Relaxed structures: P63/mmc Ti(10-11) on Pm-3m CoGa(110)

5 cells of Ti(10-11) on 7 of CoGa(110), with [1-10-1] along [1-1-2]; the film is strained by +2.4% and +0.4% in the plane and −1.7% along its normal. The learned potential PET-MAD placed the film on the substrate, for up to three pairs of terminations. DFT then relaxed up to 6 Å on each side of the interface, with the rest of the substrate held and the rest of the film rigid, and the same atoms of each slab alone.

The interface (Co42Ga42Ti60), relaxed in r2SCAN+rVV10:
144
Lattice="-5.6716 4.0104 0 -8.5073 -8.0208 0 0 0 38.4" pbc="T T F"
Ga -12.763 -4.01 7.518
Ga -9.927 -4.01 7.518
Ga -7.092 -4.01 7.518
Ga -4.256 -4.01 7.518
Ga -7.092 0.001 7.518
Ga -4.256 0.001 7.518
Ga -1.42 0.001 7.518
Co -8.508 -6.016 7.804
Co -11.344 -2.005 7.804
Co -8.508 -2.005 7.804
Co -5.672 -2.005 7.804
Co -2.837 -2.005 7.804
Co -5.672 2.005 7.804
Co -2.837 2.005 7.804
Ga -9.926 -6.017 9.693
Ga -7.09 -6.017 9.693
Co -11.344 -4.013 9.727
Co -8.508 -4.013 9.727
Co -5.673 -4.013 9.727
Ga -9.926 -2.007 9.693
Ga -7.09 -2.007 9.693
Ga -4.254 -2.007 9.693
Co -8.508 -0.003 9.727
Co -5.673 -0.003 9.727
Co -2.837 -0.003 9.727
Ga -7.09 2.003 9.693
Ga -4.254 2.003 9.693
Co -5.673 4.007 9.727
Co -8.507 -6.016 11.707
Ga -12.761 -4.01 11.685
Ga -9.926 -4.01 11.685
Ga -7.09 -4.01 11.685
Ga -4.254 -4.01 11.685
Co -11.343 -2.006 11.707
Co -8.507 -2.006 11.707
Co -5.671 -2.006 11.707
Co -2.835 -2.006 11.707
Ga -7.09 0 11.685
Ga -4.254 0 11.685
Ga -1.418 0 11.685
Co -5.671 2.005 11.707
Co -2.835 2.005 11.707
Ga -9.93 -6.006 13.686
Ga -7.093 -5.998 13.705
Co -11.351 -3.999 13.686
Co -8.509 -3.993 13.706
Co -5.674 -4.011 13.721
Ga -9.933 -1.997 13.72
Ga -7.098 -2.011 13.717
Ga -4.253 -2.021 13.698
Co -8.51 -0.017 13.719
Co -5.67 -0.012 13.699
Co -2.836 -0.006 13.68
Co -0.013 0.003 13.67
Ga -7.085 1.993 13.679
Ga -4.254 2.002 13.68
Ga -12.817 -3.984 15.647
Co -2.794 -2.033 15.646
Co -8.542 -5.983 15.661
Ga -9.957 -3.993 15.701
Co -11.36 -1.982 15.727
Co -5.665 -2.03 15.683
Ga -7.066 -0.022 15.742
Ga -4.216 -0.018 15.699
Ga -1.435 0.008 15.69
Co -5.661 1.992 15.656
Co -2.855 2.02 15.661
Ga -7.096 -4.006 15.782
Co -8.529 -2.005 15.757
Ga -9.935 -0.015 15.797
Co -8.539 -7.961 17.648
Co -11.468 -3.957 17.607
Ga -4.154 -2.026 17.645
Co -8.628 -4.02 17.728
Co -5.566 -0.088 17.722
Co -2.794 -0.029 17.75
Ga -6.967 1.977 17.713
Ga -4.26 1.991 17.697
Ga -10.033 -5.994 17.761
Ga -7.199 -5.998 17.794
Ga -7.097 -1.956 17.785
Co -8.444 0.028 17.802
Co -5.732 -3.995 17.909
Ga -9.978 -2.005 17.915
Ti -10.922 -4.114 19.795
Ti -5.42 3.193 19.8
Ti -8.1 -3.34 19.883
Ti -5.39 -2.396 19.895
Ti -2.612 -1.639 19.91
Ti -6.173 0.377 19.924
Ti -3.197 1.056 19.985
Ti -8.817 -6.142 20.135
Ti -6.05 -5.343 20.148
Ti -8.98 -0.465 20.059
Ti -12.734 -3.331 21.998
Ti -9.897 -2.501 21.987
Ti -7.09 -1.693 22
Ti -4.28 -0.874 22.012
Ti -1.435 -0.108 21.997
Ti -10.661 -5.341 22.306
Ti -7.81 -4.535 22.339
Ti -4.997 -3.7 22.305
Ti -7.836 1.102 22.309
Ti -4.997 1.894 22.275
Ti -8.829 -6.505 24.154
Ti -11.652 -1.702 24.159
Ti -8.821 -0.9 24.17
Ti -5.989 -0.087 24.177
Ti -3.167 0.712 24.167
Ti -12.413 -4.504 24.544
Ti -9.578 -3.702 24.544
Ti -6.742 -2.9 24.544
Ti -3.906 -2.097 24.544
Ti -6.742 2.715 24.544
Ti -10.566 -5.724 26.345
Ti -7.73 -4.922 26.345
Ti -4.894 -4.12 26.345
Ti -7.73 0.692 26.345
Ti -4.894 1.495 26.345
Ti -8.481 -7.708 26.735
Ti -11.317 -2.896 26.735
Ti -8.481 -2.094 26.735
Ti -5.646 -1.292 26.735
Ti -2.81 -0.49 26.735
Ti -12.31 -4.913 28.516
Ti -9.475 -4.111 28.516
Ti -6.639 -3.309 28.516
Ti -3.803 -2.507 28.516
Ti -6.639 2.306 28.516
Ti -7.389 -6.061 28.958
Ti -10.225 -1.248 28.958
Ti -7.39 -0.446 28.958
Ti -4.554 0.356 28.958
Ti -1.718 1.158 28.958
Ti -11.206 -3.354 30.557
Ti -8.37 -2.552 30.557
Ti -5.534 -1.75 30.557
Ti -2.698 -0.948 30.557
Ti -5.534 3.865 30.557
Ti -9.126 -5.337 30.955
Ti -6.29 -4.535 30.955
Ti -9.126 0.277 30.955
Ti -6.29 1.079 30.955
Ti -3.454 1.881 30.955

The strained slab of P63/mmc Ti(10-11) alone (Ti60), relaxed in r2SCAN+rVV10:
60
Lattice="-5.6716 4.0104 0 -8.5073 -8.0208 0 0 0 25.6" pbc="T T F"
Ti -11.071 -4.123 7.221
Ti -8.236 -3.321 7.221
Ti -5.4 -2.519 7.221
Ti -2.564 -1.717 7.221
Ti -5.4 3.095 7.221
Ti -8.996 -6.043 7.624
Ti -6.161 -5.241 7.624
Ti -8.996 -0.428 7.623
Ti -6.161 0.374 7.623
Ti -3.325 1.176 7.624
Ti -12.814 -3.359 9.296
Ti -9.979 -2.557 9.296
Ti -7.143 -1.755 9.296
Ti -4.307 -0.952 9.296
Ti -1.471 -0.15 9.296
Ti -10.728 -5.317 9.702
Ti -7.892 -4.515 9.702
Ti -5.057 -3.713 9.702
Ti -7.892 1.099 9.702
Ti -5.057 1.901 9.702
Ti -8.89 -6.506 11.509
Ti -6.055 -5.704 11.509
Ti -8.891 -0.891 11.509
Ti -6.055 -0.089 11.509
Ti -3.219 0.713 11.509
Ti -12.478 -4.483 11.899
Ti -9.643 -3.681 11.899
Ti -6.807 -2.879 11.899
Ti -3.971 -2.077 11.899
Ti -6.807 2.736 11.899
Ti -10.631 -5.703 13.699
Ti -7.795 -4.901 13.699
Ti -4.96 -4.099 13.699
Ti -7.795 0.713 13.699
Ti -4.96 1.515 13.699
Ti -8.546 -7.687 14.089
Ti -11.382 -2.875 14.089
Ti -8.546 -2.073 14.089
Ti -5.71 -1.271 14.089
Ti -2.875 -0.469 14.089
Ti -12.375 -4.892 15.871
Ti -9.54 -4.09 15.871
Ti -6.704 -3.288 15.871
Ti -3.868 -2.486 15.871
Ti -6.704 2.326 15.871
Ti -7.455 -6.04 16.312
Ti -10.29 -1.227 16.312
Ti -7.455 -0.425 16.312
Ti -4.619 0.377 16.312
Ti -1.783 1.179 16.312
Ti -11.271 -3.333 17.912
Ti -8.435 -2.531 17.912
Ti -5.599 -1.729 17.912
Ti -2.763 -0.927 17.912
Ti -5.599 3.886 17.912
Ti -9.191 -5.316 18.309
Ti -6.355 -4.514 18.309
Ti -9.191 0.298 18.309
Ti -6.355 1.1 18.309
Ti -3.519 1.902 18.309
